Relaxed structures: P4/nmm TaMoN(001) on Fm-3m SrSe(100)

2 cells of TaMoN(001) on 1 of SrSe(100), with [1-10] along [011]; the film is strained by +1.8% and +1.8% in the plane and −0.9% along its normal. The learned potential PET-MAD placed the film on the substrate, for up to three pairs of terminations. DFT then relaxed up to 6 Å on each side of the interface, with the rest of the substrate held and the rest of the film rigid, and the same atoms of each slab alone.

The interface (8 Mo, 8 N, 6 Se, 6 Sr and 8 Ta atoms), relaxed in r2SCAN+rVV10:
36
Lattice="4.4203 0 0 0 4.4203 0 0 0 46.08" pbc="T T F"
Se 0.001 0.004 7.12
Sr 2.212 2.214 7.202
Sr 0.005 0.005 10.239
Se 2.211 2.214 10.264
Se 0 0 13.375
Sr 2.21 2.21 13.375
Sr 0 0 16.501
Se 2.21 2.21 16.501
Sr 2.208 2.205 19.633
Se 4.418 4.415 19.616
Se 2.202 2.201 22.722
Sr 0.007 4.409 22.694
N 4.362 2.206 25.448
N 2.147 4.415 25.448
Ta 2.152 2.205 25.688
Ta 4.356 4.417 25.926
Mo 4.359 2.205 27.624
Mo 2.148 4.415 27.623
Mo 2.148 2.205 29.097
Mo 4.358 4.415 29.085
Ta 4.358 2.205 30.912
Ta 2.148 4.415 30.912
N 2.147 2.204 31.247
N 4.357 4.414 31.247
N 4.358 2.204 33.144
N 2.147 4.414 33.144
Ta 2.148 2.205 33.481
Ta 4.358 4.415 33.481
Mo 4.351 2.2 35.306
Mo 2.141 4.41 35.306
Mo 2.143 2.199 36.771
Mo 4.354 4.41 36.771
Ta 4.355 2.201 38.576
Ta 2.145 4.411 38.576
N 2.144 2.199 38.94
N 4.354 4.409 38.94

The strained slab of P4/nmm TaMoN(001) alone (8 Mo, 8 N and 8 Ta atoms), relaxed in r2SCAN+rVV10:
24
Lattice="4.4203 0 0 0 4.4203 0 0 0 26.88" pbc="T T F"
N 4.358 2.207 6.69
N 2.148 4.417 6.69
Ta 2.148 2.208 7.074
Ta 4.359 4.418 7.074
Mo 4.358 2.207 8.863
Mo 2.148 4.417 8.863
Mo 2.148 2.208 10.337
Mo 4.358 4.418 10.337
Ta 4.357 2.208 12.156
Ta 2.147 4.418 12.156
N 2.146 2.207 12.492
N 4.357 4.417 12.492
N 4.357 2.207 14.389
N 2.147 4.417 14.389
Ta 2.147 2.207 14.725
Ta 4.357 4.417 14.725
Mo 4.35 2.202 16.55
Mo 2.14 4.412 16.55
Mo 2.143 2.202 18.016
Mo 4.353 4.412 18.016
Ta 4.354 2.203 19.82
Ta 2.144 4.413 19.82
N 2.143 2.201 20.185
N 4.353 4.412 20.185
